Relaxed point defects in CaIrGe3 (I4mm)

Each is one defect in a periodic cell, named by the atoms that it adds and removes. Nearby atoms may have rearranged, and its site needn't be the most stable one. Unless it was free, the lattice is the bulk crystal's, which may come from another functional.

One Ca vacancy (Ca9Ge30Ir10), relaxed in r2SCAN:
49
Lattice="-8.8258 4.4129 0 -4.4129 -8.8258 0 -8.8258 -4.4129 10.0046" pbc="T T T"
Ir -10.999 -6.655 1.476
Ir -6.657 -6.583 1.474
Ir -11 -2.171 1.474
Ir -6.623 -2.207 1.454
Ir -2.244 -2.239 1.475
Ge -6.601 -8.824 2.443
Ge -11.063 -4.411 2.439
Ge -13.242 -2.228 2.443
Ge -8.828 2.234 2.445
Ge -6.634 -4.394 2.548
Ge -8.811 -2.183 2.548
Ge -4.433 -2.223 2.547
Ge -6.603 -0.018 2.545
Ge -8.828 -6.623 2.573
Ge -11.031 0.003 2.57
Ge -8.795 -8.85 4.104
Ge -13.242 -4.416 4.057
Ge -8.863 -4.394 4.097
Ge -13.258 -0.037 4.103
Ge -8.806 0.032 4.103
Ca -15.438 -6.624 4.989
Ca -11.035 -6.618 4.984
Ca -6.618 -6.633 4.983
Ca -11.045 -2.204 4.982
Ca -6.616 -2.205 4.995
Ir -13.245 -4.404 6.433
Ir -13.232 -8.816 6.469
Ir -8.834 -8.829 6.47
Ir -8.832 -4.411 6.456
Ir -13.241 -0.012 6.469
Ge -13.232 -11.033 7.541
Ge -15.442 -8.834 7.535
Ge -17.663 -6.627 7.534
Ge -13.227 -6.601 7.526
Ge -8.835 -6.611 7.547
Ge -15.444 -4.399 7.528
Ge -11.04 -4.4 7.534
Ge -13.241 -2.216 7.548
Ge -15.458 -0.013 7.549
Ge -11.033 -8.818 7.558
Ge -15.359 -11.109 9.125
Ge -19.928 -6.711 9.125
Ge -15.445 -6.619 9.084
Ge -10.966 -6.529 9.125
Ge -15.528 -2.147 9.126
Ca -17.645 -8.847 9.981
Ca -13.222 -8.821 9.978
Ca -17.669 -4.421 9.979
Ca -13.247 -4.401 9.97

One Ir vacancy (Ca10Ge30Ir9), relaxed in r2SCAN:
49
Lattice="-8.8258 4.4129 0 -4.4129 -8.8258 0 -8.8258 -4.4129 10.0046" pbc="T T T"
Ca -4.398 -0.003 0.044
Ir -11.025 -6.608 1.475
Ir -6.621 -6.624 1.475
Ir -11.041 -2.192 1.453
Ir -6.627 -2.207 1.472
Ir -2.199 -2.216 1.48
Ge -6.531 -8.833 2.545
Ge -13.23 -6.553 2.547
Ge -8.823 -6.61 2.543
Ge -11.102 -4.398 2.541
Ge -6.619 -4.415 2.533
Ge -13.239 -2.256 2.549
Ge -8.836 -2.214 2.533
Ge -4.416 -2.222 2.53
Ge -6.632 0.004 2.529
Ge -11.017 -0.003 2.551
Ge -8.826 -8.837 4.107
Ge -8.835 -4.411 4.109
Ge -13.241 0.007 4.112
Ge -8.809 -0.013 4.115
Ge -13.243 -4.399 4.187
Ca -11.012 -2.174 4.944
Ca -15.456 -6.649 4.956
Ca -11.006 -6.641 4.954
Ca -6.653 -6.587 4.952
Ca -6.621 -2.213 4.985
Ir -13.235 -8.764 6.485
Ir -8.773 -8.829 6.478
Ir -8.883 -4.409 6.48
Ir -13.241 -0.052 6.484
Ge -13.259 -11.007 7.514
Ge -11.006 -8.804 7.515
Ge -17.635 -6.644 7.513
Ge -8.813 -6.62 7.549
Ge -13.23 -6.491 7.473
Ge -15.329 -4.434 7.473
Ge -11.151 -4.427 7.469
Ge -13.245 -2.321 7.468
Ge -15.472 -0.015 7.516
Ge -15.444 -8.821 7.55
Ge -15.488 -11.053 9.109
Ge -19.86 -6.615 9.076
Ge -15.418 -6.606 9.111
Ge -11.041 -6.589 9.117
Ge -15.421 -2.248 9.109
Ca -17.681 -8.823 9.983
Ca -13.224 -8.834 9.982
Ca -17.654 -4.415 9.982
Ca -8.82 -4.397 9.979

One Ge vacancy (Ca10Ge29Ir10), relaxed in r2SCAN:
49
Lattice="-8.8258 4.4129 0 -4.4129 -8.8258 0 -8.8258 -4.4129 10.0046" pbc="T T T"
Ca -13.232 -4.408 0.013
Ca -4.412 -4.421 0.001
Ir -6.68 -6.632 1.441
Ir -10.97 -2.194 1.43
Ir -11.013 -6.6 1.492
Ir -6.64 -2.217 1.478
Ir -2.206 -2.205 1.515
Ge -6.497 -8.778 2.526
Ge -6.545 -4.467 2.487
Ge -11.104 -4.35 2.493
Ge -4.429 -2.166 2.518
Ge -11.163 -0.051 2.512
Ge -8.813 2.17 2.528
Ge -8.826 -6.634 2.56
Ge -8.826 -2.194 2.556
Ge -6.614 0.002 2.551
Ge -8.781 -8.855 4.114
Ge -13.201 -4.504 4.074
Ge -8.825 -4.409 4.1
Ge -8.873 0.02 4.106
Ge -13.276 0.093 4.061
Ca -10.996 -6.671 4.997
Ca -15.446 -6.618 4.999
Ca -6.655 -6.631 4.968
Ca -10.995 -2.2 4.962
Ca -6.65 -2.157 4.988
Ir -13.229 -4.384 6.433
Ir -13.242 -0.019 6.423
Ir -13.248 -8.798 6.478
Ir -8.827 -8.84 6.488
Ir -8.821 -4.427 6.472
Ge -15.463 -8.812 7.537
Ge -17.671 -6.644 7.531
Ge -13.251 -6.586 7.541
Ge -15.431 -4.394 7.534
Ge -11.033 -4.434 7.536
Ge -8.829 -2.201 7.475
Ge -15.435 -0.038 7.533
Ge -11.039 -8.795 7.559
Ge -8.817 -6.63 7.558
Ge -13.215 -2.202 7.553
Ge -15.403 -11.04 9.096
Ge -19.88 -6.631 9.085
Ge -15.443 -6.622 9.111
Ge -11.041 -6.618 9.147
Ge -15.451 -2.207 9.127
Ca -17.647 -8.831 9.983
Ca -17.658 -4.415 9.991
Ca -13.236 -4.412 9.983
